Relaxed structures from a DFT study of an O vacancy near the interface of amorphous Al2O3 on amorphous InGa3Zn2O8

They can include metastable forms and reference structures, such as a clean host or a free molecule. Learned potentials proposed many of the starting structures, and made any amorphous part.

A periodic cell (Al104Ga60In20O315Zn40, charge +2), relaxed in HSE06:
539
Lattice="11 11 0 -11 11 0 0 0 25.3497" pbc="T T T"
Ga -2.619 3.934 0.215
O -3.121 9.374 0.215
O 7.871 9.369 0.222
Ga -2.617 14.924 0.217
O 0.288 9.9 0.267
O 0.285 20.91 0.29
In 2.538 3.909 0.412
In 2.544 14.879 0.395
O -5.368 7.177 0.693
O 5.61 7.203 0.701
Zn -3.476 11.313 0.693
Zn 7.542 11.312 0.699
Zn -7.39 11.693 0.668
Zn 3.604 11.668 0.665
Ga -1.407 9.087 0.914
Ga 5.549 16.222 0.93
Ga -1.415 20.092 0.928
Ga 3.462 7.343 0.977
Ga -5.449 16.251 0.952
Ga 3.437 18.312 0.966
O -2.037 5.488 1.131
O 3.695 5.474 1.13
O 3.694 16.451 1.107
In -0.013 6.195 1.21
O 1.529 7.715 1.161
O -5.197 14.201 1.202
O 5.792 14.173 1.188
O -2.052 16.477 1.162
In -0.02 17.188 1.249
O 1.518 18.716 1.184
O -2.018 2.857 1.599
O -2.007 13.851 1.604
Zn -0.061 13.883 1.645
O 0.35 1.008 1.747
Zn -0.075 2.892 1.657
O -7.725 10.141 1.741
O 0.357 11.996 1.716
O -8.016 13.312 1.672
O 2.973 13.29 1.671
O 3.283 10.125 1.757
Zn -9.56 9.683 1.902
Zn 1.445 9.669 1.88
O 8.971 10.546 2.147
O -2.02 10.532 2.156
O 6.262 11.341 2.177
O -4.708 11.362 2.202
O 0.76 4.493 2.315
O -1.122 7.796 2.306
O -1.137 18.801 2.325
O 0.733 15.474 2.356
Ga -4.966 13.104 2.614
Ga 6.023 13.084 2.608
Zn -2.687 6.404 2.75
O -7.062 7.81 2.713
O -5.011 5.484 2.764
O 3.922 7.82 2.767
O -5.024 16.529 2.796
Zn -2.709 17.44 2.752
O -3.751 7.991 3.071
O 7.227 8.008 3.121
Ga -0.69 11.385 3.097
Ga 10.287 11.387 3.126
Zn -2.346 14.716 3.242
Zn -2.355 3.656 3.274
Ga -5.384 7.266 3.259
Ga 5.597 7.298 3.357
Ga -7.155 9.905 3.442
Ga -8.197 13.021 3.449
Ga 3.83 9.882 3.476
In -3.71 9.989 3.464
In 7.258 10.014 3.467
Ga 2.803 13 3.451
O 0.364 9.831 3.577
O 0.354 20.832 3.595
O 0.92 6.736 3.891
O 7.26 13.415 3.936
O -3.733 13.476 3.939
O 4.629 13.519 3.851
O -6.363 13.556 3.852
Zn -6.267 15.594 3.885
Zn 4.753 15.563 3.879
O 0.912 17.717 3.892
Ga -0.321 8.085 3.956
Ga -0.318 19.076 3.97
Ga 1.237 4.83 4.062
O -8.149 11.367 4.147
Ga 1.243 15.811 4.09
O 2.829 11.347 4.156
Zn 2.78 18.123 4.206
O -1.018 1.806 4.301
O -2.332 5.226 4.295
Zn 2.771 7.146 4.287
O -0.998 12.782 4.286
O -2.325 16.26 4.3
O -5.586 9.763 4.372
O 5.393 9.758 4.415
O 1.736 2.97 4.558
O 1.742 13.933 4.588
O 3.083 16.206 4.644
O 3.077 5.222 4.676
O -8.065 8.9 4.942
O 2.923 8.911 5.039
O 8.564 10.646 4.977
O -2.465 10.666 5.027
O -5.849 7.187 5.087
Zn -9.413 10.32 5.112
Zn 1.549 10.32 5.121
O 5.121 7.221 5.184
Ga -2.713 12.52 5.172
Ga 8.278 12.493 5.216
O -1.005 8.035 5.629
Ga 5.433 13.432 5.561
Ga -5.556 13.491 5.555
O 5.855 15.233 5.607
O -5.13 15.29 5.621
O -1.015 18.983 5.638
O 0.485 4.704 5.801
Zn -0.296 13.853 5.846
O 0.497 15.657 5.831
Zn -0.345 2.923 5.853
Ga -6.415 8.8 5.885
Ga 4.57 8.838 5.993
O 6.608 12.155 6.139
In -3.248 4.964 6.178
O -4.372 12.233 6.164
In -3.232 15.998 6.173
Zn 4.762 5.864 6.445
Zn 4.729 16.854 6.361
O -2.281 2.842 6.496
In 2.397 3.88 6.499
O -2.249 13.838 6.473
In 2.393 14.806 6.53
Zn -0.301 6.341 6.558
Zn -0.309 17.285 6.589
In 9.041 9.52 6.704
O 0.502 10.291 6.701
O 4 13.392 6.742
O -6.998 13.458 6.716
O 0.551 21.25 6.692
In -1.921 9.579 6.75
O -6.532 10.407 6.904
O 4.49 10.414 7.027
O -3.947 9.2 7.229
O 7.03 9.143 7.272
Ga -4.783 10.815 7.293
O 0.921 2.497 7.447
O -1.866 5.724 7.439
Ga 6.265 10.796 7.371
O 1.272 7.041 7.503
O 0.885 13.4 7.496
O -1.863 16.649 7.489
O 1.262 18.016 7.477
O -4.743 5.986 7.603
O -6.847 7.98 7.645
Zn -9.616 11.609 7.735
O 3.587 16.044 7.704
O -4.753 16.993 7.714
O 3.576 5.078 7.761
O 4.157 8.022 7.834
Ga 0.797 8.733 7.779
Zn 1.523 11.551 7.751
Ga 0.781 19.705 7.775
O 8.838 11.226 8.076
O -2.272 11.272 8.357
Ga -6.665 12.903 8.42
In -3.049 13.244 8.369
O -0.941 8.803 8.465
Ga -7.257 9.698 8.521
Ga 4.411 12.88 8.454
In 7.998 13.177 8.463
O -0.963 19.765 8.46
Zn 2.802 6.676 8.746
In -4.888 7.787 8.695
Ga 3.819 9.757 8.712
O -4.972 12.124 8.68
O 6.089 12.122 8.714
Zn 2.807 17.642 8.668
In 6.103 7.796 8.837
O -7.935 11.675 8.809
O -9.026 9.419 8.931
O 1.97 9.56 8.875
O 3.111 11.719 8.926
Ga 5.386 15.796 8.874
O -3.928 3.962 9.009
Ga -5.653 15.81 8.971
O -3.971 14.942 9.084
Ga 0.347 2.746 9.219
Zn -2.237 5.05 9.167
Ga 0.267 13.667 9.261
Zn -2.392 16.159 9.258
O -1.385 3.195 9.522
O -5.717 9.563 9.555
O -1.485 14.077 9.63
O 4.437 14.283 9.629
O 0.226 0.865 9.674
O 5.424 9.661 9.694
O -6.594 14.25 9.652
Ga 9.564 10.923 9.779
O 1.552 3.963 9.898
O -6.227 6.27 9.877
Ga -1.584 7.919 9.917
O 0.133 11.868 9.914
O 1.505 14.906 9.854
Ga -1.57 18.856 9.932
O -3.325 7.432 9.984
Ga -1.536 10.97 10.032
O -3.28 18.209 9.994
O 4.768 6.237 10.058
Zn -9.111 11.012 10.322
O -1.107 6.213 10.411
Zn 1.833 11.004 10.379
Zn -5.033 11.124 10.375
O -1.036 17.172 10.436
Zn 6.279 11.214 10.579
O 8.195 11.988 10.556
O 2.032 17.845 10.622
O 1.94 6.917 10.659
Ga 3.018 14.318 10.791
Ga 3.033 3.35 10.867
O -1.235 20.445 10.955
O -1.227 9.432 11.059
O -2.985 11.755 11.107
In 0.607 5.419 11.222
In 0.665 16.36 11.231
O 2.908 9.754 11.332
O -8.13 9.788 11.368
O -8.558 12.717 11.518
O 2.436 12.724 11.513
Zn -3.123 6.228 11.608
In -1.877 2.576 11.658
Ga 4.393 17.299 11.671
In -1.836 13.626 11.765
Zn -3.126 17.225 11.841
Ga 2.126 19.235 11.848
Ga 4.454 6.245 11.893
Ga 2.16 8.236 11.952
O 3.528 15.623 12.018
O -0.077 3.593 12.058
O -2.87 4.392 12.11
O -5.636 11.717 12.107
O 5.312 12.009 12.077
O -0.001 14.517 12.123
O 3.619 4.53 12.158
O -4.932 6.766 12.315
O -2.887 15.342 12.271
O 6.093 6.766 12.543
Zn 3.67 11.117 12.48
Zn -7.382 11.104 12.556
O -0.698 1.117 12.792
Ga 1.079 1.545 12.805
Ga -3.968 11.623 12.814
Ga 1.094 12.54 12.809
Ga -1.155 20.078 12.803
Ga -1.166 9.071 12.915
O -0.691 12.071 12.927
O 3.511 18.458 12.864
O -2.508 18.834 12.931
O 3.475 7.434 13
O -2.47 7.748 12.956
O 0.601 19.284 12.995
O 0.585 8.345 13.092
O 0.591 16.633 13.344
O 0.567 5.683 13.376
Ga -4.232 8.016 13.44
Ga 6.175 12.841 13.425
O 1.995 11.055 13.514
Ga 6.76 8.186 13.593
O -9.052 11.083 13.557
O 8.012 13.073 13.585
O -4.077 9.96 13.714
O -3.037 12.924 13.707
Zn 4.078 15.097 13.75
Al -3.182 4.081 13.813
Al 0.076 4.06 13.809
O 6.566 9.98 13.79
O 5.979 14.658 13.76
Zn -6.852 14.827 13.879
Al 0.16 15.036 13.916
O 1.363 2.849 14.027
Al -3.206 14.978 13.982
O 1.39 13.77 14.082
O -4.991 15.004 14.185
O 9.767 10.063 14.346
Al 0.672 18.052 14.321
Al 0.576 7.095 14.377
O -1.402 10.017 14.527
Ga 9.447 11.97 14.541
O -1.512 3.952 14.578
Al -7.248 7.508 14.645
O -1.456 14.766 14.634
O -3.48 5.658 14.728
Ga -1.444 12.063 14.7
Al 3.728 7.482 14.865
O -3.303 16.59 14.912
O 4.058 5.687 14.95
O -5.272 7.611 14.973
O -7.609 9.293 15.044
O 4.21 16.723 14.984
O 5.82 7.477 15.123
O 3.433 9.299 15.1
Al 2.107 10.504 15.146
O 5.559 12.331 15.138
Al -8.979 10.499 15.182
Al -5.12 16.556 15.178
O 2.143 17.862 15.236
Al 6.529 10.803 15.316
O 1.995 6.894 15.352
Al -3.619 10.032 15.434
O -0.662 18.316 15.405
Al -5.097 5.736 15.523
O -0.792 7.353 15.477
O 3.362 14.452 15.522
O 3.176 3.501 15.615
Al 2.384 5.191 15.716
Al 1.481 2.52 15.807
Al -1.009 20.057 15.832
O -0.411 1.912 15.862
O 0.749 4.325 15.907
Al -2.399 6.59 15.877
O 8.12 11.375 15.886
Al 1.576 13.548 15.857
O 0.906 15.339 15.857
Al 2.58 16.177 15.854
O -2.909 8.462 16.041
O 0.762 9.702 16.025
O -2.779 11.424 16.028
O -0.341 12.91 16.046
Al -2.259 17.593 15.983
O 8.321 8.403 16.061
Al -0.946 9.073 16.072
O -8.645 11.992 16.052
O 2.399 11.981 16.057
O 0.691 20.705 16.068
Al 4.87 13.702 16.154
Al -1.121 3.579 16.358
O -5.13 9.829 16.358
O 5.802 9.761 16.508
Al -1.137 14.574 16.461
O 5.894 15.155 16.48
Al -6.822 9.486 16.615
Al 4.143 9.347 16.742
Al 6.679 8.197 16.76
O -5.292 15.562 16.795
O -1.957 5.172 16.911
Al -4.713 8.13 16.88
O -2.809 2.85 16.978
O 4.091 7.628 16.981
O -2.92 13.979 16.963
Al -6.813 14.776 17.048
O -1.797 16.19 17.007
O -4.129 6.414 17.056
O -6.614 7.793 17.146
O -3.819 17.511 17.233
Al -3.59 4.377 17.374
Al -3.594 15.616 17.388
O 2.827 5.144 17.536
Al 8.086 12.18 17.468
Al -3.027 12.323 17.537
O -7.986 10.243 17.58
O 3.009 10.222 17.645
O 2.748 16.381 17.591
O 4.455 12.985 17.667
O 1.625 2.591 17.762
Al 1.286 9.663 17.756
O -6.682 13.266 17.848
O 1.714 13.62 17.777
Al 1.234 20.64 17.798
Al -8.218 12.063 17.927
Al 2.834 12.069 17.91
O -0.731 9.173 18.03
Al 2.962 6.947 18.114
O -0.575 3.487 18.204
O 1.512 7.97 18.182
O -0.53 14.497 18.23
Al 3.091 18.041 18.168
O 1.618 18.984 18.218
O -0.589 20.131 18.249
O -4.454 11.644 18.33
O 6.657 11.619 18.328
Al 1.252 4.297 18.353
Al 1.375 15.382 18.367
Al 0.023 1.804 18.537
O 0.286 5.755 18.515
O -4.107 8.524 18.501
O 6.979 8.599 18.495
O 9.496 11.798 18.469
O -1.577 11.907 18.511
Al 0.045 12.833 18.501
O 0.997 11.235 18.555
O -9.94 11.254 18.586
O 0.312 16.761 18.636
Al -1.405 5.084 18.902
Al -0.107 7.456 18.913
Al -3.604 6.851 18.967
O -1.855 6.902 18.973
Al -1.363 16.093 18.976
Al -3.529 17.935 19.002
Al -0.045 18.47 18.996
O -3.377 4.845 19.061
O -3.318 15.827 19.137
Al 5.279 12.576 19.21
O -1.795 17.913 19.162
Al -1.432 10.326 19.317
Al -5.768 12.609 19.27
Al -4.535 10.103 19.432
Al 6.502 10.09 19.416
Al 9.593 10.252 19.386
O 4.835 9.374 19.638
O 3.57 6.764 19.723
O -6.171 9.386 19.686
O -7.471 11.91 19.667
O 3.531 11.957 19.651
O 3.638 17.809 19.803
O 1.998 4.259 20.049
O -4.892 6.459 20.113
O 6.102 6.484 20.071
O 6.118 13.932 20.122
O 2.055 15.266 20.081
O 0.592 1.931 20.238
O -2.917 10.101 20.196
O 8.092 10.125 20.25
O 0.624 12.92 20.222
O -4.904 13.961 20.154
Al -9.894 11.184 20.492
Al 1.105 11.176 20.456
Al -4.678 15.748 20.515
O -1.103 4.766 20.633
O 0.307 7.517 20.628
Al 5.043 7.858 20.618
O -8.804 9.76 20.602
O 2.217 9.758 20.56
O 5.839 11.489 20.621
Al 6.26 15.713 20.55
Al -5.95 7.861 20.66
O -0.439 10.341 20.738
Al -7.135 10.461 20.709
Al 3.894 10.491 20.654
O -5.137 11.515 20.659
O -1.051 15.718 20.701
O 0.361 18.519 20.714
Al 3.056 5.511 20.825
Al 3.089 16.519 20.849
O -0.443 21.386 20.813
Al 1.439 14.05 21.237
Al 1.414 3.054 21.251
O 4.484 4.631 21.387
O 4.509 15.6 21.398
Al 0.145 5.865 21.514
Al 1.84 8.171 21.513
Al 6.711 12.831 21.481
Al -4.298 12.873 21.499
O -4.608 8.633 21.595
O 6.374 8.631 21.582
Al 0.197 16.846 21.56
Al 1.856 19.18 21.571
O 3.703 8.177 21.848
O 1.894 6.264 21.903
O -7.282 8.263 21.892
Al -3.257 9.619 21.881
Al 7.738 9.598 21.903
O -3.684 4.892 22.032
O -2.623 13.377 21.986
O 8.384 13.366 21.971
O -3.68 15.916 22.039
O 1.959 17.271 21.959
Al -1.988 4.245 22.135
O 1.124 11.41 22.25
O 2.811 13.44 22.238
Al -1.997 15.248 22.152
O -9.864 11.454 22.278
O -8.203 13.495 22.256
O 0.472 3.992 22.372
O 0.577 15.005 22.408
O 4.024 10.926 22.46
O -6.971 10.971 22.491
Al -0.255 10.195 22.569
Al -0.251 21.213 22.612
O -1.119 6.063 22.738
O -1.777 9.078 22.696
Al -6.748 14.429 22.665
Al 4.251 14.377 22.654
O -1.78 20.074 22.727
O 7.224 11.123 22.845
O 5.742 13.452 22.837
O -1.081 17.052 22.782
O -3.761 11.12 22.865
O -5.261 13.491 22.858
O 0.929 8.838 23.012
Al 2.594 11.82 23.026
Al -8.399 11.867 23.055
O 0.937 19.868 23.058
Al -4.32 5.781 23.438
O -5.881 6.429 23.385
O 5.111 6.412 23.419
Al -4.321 16.784 23.45
Al -1.656 7.497 23.532
Al -6.687 7.938 23.492
Al 4.31 7.925 23.463
Al -5.501 10.83 23.516
Al 5.488 10.82 23.499
Al -2.439 12.385 23.469
Al 8.558 12.384 23.464
Al -1.646 18.49 23.551
O -1.657 3.796 23.94
O -0.937 11.493 23.857
O 10.057 11.498 23.878
O -1.641 14.788 23.944
O -3.319 7.128 24.025
O -3.319 18.128 24.034
Al 0.107 3.973 24.063
O -5.517 9.168 24.141
O 5.482 9.157 24.115
Al 0.122 14.985 24.069
O -6.876 14.498 24.424
O 4.131 14.481 24.408
O -8.026 8.025 24.634
O 2.982 8.037 24.62
O 2.173 11.546 24.676
O -8.829 11.575 24.699
O -4.292 4.591 24.819
Al 1.148 8.4 24.762
Al -5.215 13.615 24.77
Al 5.785 13.587 24.76
O -4.288 15.6 24.833
Al 1.138 19.405 24.793
O -5.792 11.878 24.907
O 5.185 11.862 24.886
O -3.388 12.932 24.871
O 7.603 12.917 24.864
O 0.993 5.163 24.986
O -0.637 7.715 24.967
Al 6.661 8.204 25.048
O 0.988 16.159 25.033
O -0.642 18.718 24.997
O 0.578 2.607 25.072
Al -4.33 8.199 25.051
O 0.596 13.602 25.061
Al 0.463 0.766 25.233
Al 0.466 11.756 25.204
